Relaxed point defects in CuIn3Sb2Te2 (P-4m2)

Each is one defect in a periodic cell, named by the atoms that it adds and removes. Nearby atoms may have rearranged, and its site needn't be the most stable one. Unless it was free, the lattice is the bulk crystal's, which may come from another functional.

One Cu vacancy (Cu7In24Sb16Te16), relaxed in r2SCAN+rVV10:
63
Lattice="-9.0356 -9.0356 0 9.0356 -9.0356 0 0 27.1068 12.6365" pbc="T T T"
Cu -4.52 -9.036 0.045
Cu 0 -9.036 0
Cu 4.52 -9.036 0.045
Cu -4.518 -4.518 0
Cu 4.518 -4.518 0
Te -2.233 0 1.229
Te 2.233 0 1.229
Te -2.247 -9.036 1.297
Te 2.247 -9.036 1.297
Te -6.782 -4.52 1.287
Te -2.254 -4.516 1.287
Te 2.254 -4.516 1.287
Te 6.782 -4.52 1.287
In -2.261 -6.768 3.008
In 2.261 -6.768 3.008
In -6.774 -2.267 3.008
In 6.774 -2.267 3.008
In -2.274 -2.207 2.962
In 2.274 -2.207 2.962
In -2.274 2.207 2.962
In 2.274 2.207 2.962
Sb 0 -2.257 4.62
Sb 0 2.257 4.62
Sb 0 -6.78 4.665
Sb -4.51 -2.257 4.657
Sb 4.51 -2.257 4.657
Sb -4.51 2.257 4.657
Sb 4.51 2.257 4.657
Sb 0 6.78 4.665
In 0 -4.5 6.307
In 0 0 6.29
In -4.518 4.518 6.318
In 0 4.5 6.307
In 4.518 4.518 6.318
In -4.5 9.036 6.329
In 0 9.036 6.346
In 4.5 9.036 6.329
Sb -2.257 4.525 7.98
Sb 2.257 4.525 7.98
Sb -6.78 9.036 7.971
Sb -2.257 9.036 8.017
Sb 2.257 9.036 8.017
Sb 6.78 9.036 7.971
Sb -2.257 13.546 7.98
Sb 2.257 13.546 7.98
In -6.768 11.297 9.628
In 6.768 11.297 9.628
In -2.267 15.81 9.628
In 2.267 15.81 9.628
In -2.207 6.762 9.674
In 2.207 6.762 9.674
In -2.207 11.309 9.674
In 2.207 11.309 9.674
Te -4.516 11.289 11.349
Te 4.516 11.289 11.349
Te -4.52 15.818 11.349
Te 0 15.824 11.34
Te 4.52 15.818 11.349
Te 0 20.318 11.34
Te 0 6.803 11.408
Te 0 11.268 11.408
Cu 0 13.551 12.591
Cu 0 22.591 12.591

Sn in place of one Sb atom (Cu12In36Sb23SnTe24, charge -1), relaxed in r2SCAN+rVV10:
96
Lattice="-9.0356 0 12.6365 -4.5178 9.0356 -12.6365 -4.5178 -9.0356 -12.6365" pbc="T T T"
Cu -9.033 -0.002 -25.263
In -9.038 0.047 -18.991
Sb -6.778 -4.517 -17.287
Sb -11.285 -0.012 -17.293
Sb -6.793 -0.015 -17.291
Sb -6.792 4.532 -17.292
In -11.302 2.259 -15.659
In -6.775 2.258 -15.66
In -11.309 -2.253 -15.637
In -6.767 -2.256 -15.63
Te -13.558 -2.266 -13.917
Te -9.043 -2.26 -13.932
Te -13.552 2.255 -13.926
Te -9.037 2.26 -13.939
Cu -9.028 0.001 -12.652
Cu -9.043 -4.517 -12.643
Cu -4.515 -4.53 -12.61
Cu -13.548 -0.003 -12.637
Cu -4.522 -0.003 -12.643
Cu -9.032 4.512 -12.641
Cu -4.52 4.51 -12.631
Te -6.795 -4.517 -11.356
Te -15.798 0 -11.355
Te -11.286 0 -11.352
Te -6.78 -0.003 -11.352
Te -11.296 -4.521 -11.342
Te -11.286 4.515 -11.343
Te -6.78 4.517 -11.346
In -6.717 -6.778 -9.613
In -11.295 -2.255 -9.63
In -6.764 -2.267 -9.638
In -15.827 -2.249 -9.64
In -15.881 2.262 -9.613
In -11.294 2.255 -9.625
In -6.777 2.255 -9.64
In -6.763 6.79 -9.639
Sb -9.033 -6.778 -8.002
Sn -4.522 -6.779 -7.975
Sb -13.56 -2.252 -7.982
Sb -9.03 -2.265 -7.981
Sb -4.518 -2.257 -7.964
Sb -13.564 2.258 -8.004
Sb -9.03 2.257 -7.978
Sb -4.521 2.256 -7.984
Sb -9.03 6.784 -7.981
Sb -4.518 6.77 -7.964
In -4.521 -4.57 -6.353
In -9.028 -9.02 -6.318
In -13.556 -4.514 -6.319
In -9.029 -4.534 -6.319
In -13.569 0.016 -6.319
In -9.039 -0.006 -6.317
In -4.518 0.002 -6.322
In -13.567 4.501 -6.32
In -9.04 4.522 -6.32
In -4.52 4.511 -6.323
Sb -11.294 -4.517 -4.654
Sb -6.769 -4.506 -4.656
Sb -11.303 -0.001 -4.656
Sb -6.778 -0.002 -4.654
Sb -11.301 4.52 -4.656
Sb -6.781 4.52 -4.655
Sb -2.261 -0.002 -4.648
In -11.297 -6.776 -3
In -11.299 -2.258 -2.997
In -6.79 -2.264 -3
In -2.249 -2.265 -2.993
In -11.296 2.259 -3.005
In -6.779 2.26 -3.007
In -2.251 2.26 -3
In -11.297 6.777 -2.998
Te -13.551 -6.779 -1.277
Te -13.55 -2.274 -1.275
Te -9.04 -2.251 -1.281
Te -4.524 -2.264 -1.293
Te -13.556 2.257 -1.293
Te -9.036 2.254 -1.287
Te -4.519 2.26 -1.292
Te -13.548 6.775 -1.277
Cu -9.014 -4.52 -0.009
Cu -9.043 0.002 0.011
Cu -4.518 -0.004 -0.017
Cu -9.027 4.51 0
Te -11.268 -4.519 1.277
Te -11.303 -0.001 1.291
Te -6.778 0 1.285
Te -2.273 -0.002 1.276
Te -11.291 4.515 1.286
In -11.31 -2.272 2.997
In -6.777 -2.256 3.006
In -11.301 2.26 2.998
In -6.783 2.255 3.012
Sb -9.042 -2.265 4.654
Sb -9.047 2.257 4.658
In -9.039 -0.007 6.32
Sb -6.777 -0.001 7.982
